Crystal record: Nb5Ga2C3 (R-3m)

Nb5Ga2C3 was derived from V5Ga2C3 (R-3m; itself a constructed crystal) by replacing V by Nb.

Method
Structure relaxed by r2SCAN in the program VASP. Relaxed separately: the machine-learned potential PET-OMat-S and SG4 (VASP).

Computing times, on virtual CPUs of a shared AMD EPYC server
Method | k-points | One run
r2SCAN (VASP) | 11×11×11 | 3.7 min on 12 CPUs
SG4 (VASP) | 11×11×11 | 2.6 min on 8 CPUs
PET-OMat-S | n/a | under 1 s on 1 CPU
One run is the wall time to compute the 10-atom cell from scratch, at fixed geometry with those k-points, plus any analysis of its bands, orbitals and charges, which differs between methods.

The formation energy's elemental references include diamond-cubic C. SG4 is a GGA for solids, built on the semiclassical atom's expansion to fourth order. The density of states is a broadened average over interpolated bands, and can be 20% or more from the value at the Fermi level itself.

Structure
Trigonal, R-3m (No. 166, hexagonal axes), with a = 3.129 Å, c = 48.764 Å
C 3b (0, 0, 1/2), 6c (0, 0, 0.3604)
Nb 3a (0, 0, 0), 6c (0, 0, 0.1918), 6c (0, 0, 0.2812)
Ga 6c (0, 0, 0.0969)

Properties
Method | Formation energy (eV/atom) | Volume per atom (Å³) | Bulk modulus (GPa) | Density of states at E_F (states/eV per atom)
r2SCAN | −0.669 | 13.78 | n/a | 0.33
PET-OMat-S | −0.554 | 14.12 | 186 | n/a
SG4 | n/a | 13.48 | n/a | 0.33

It has no band gap in r2SCAN, and the states at the Fermi level are mainly Nb d.

Stability
At 0 K, PET-OMat-S finds no imaginary vibration in a supercell of 40 atoms.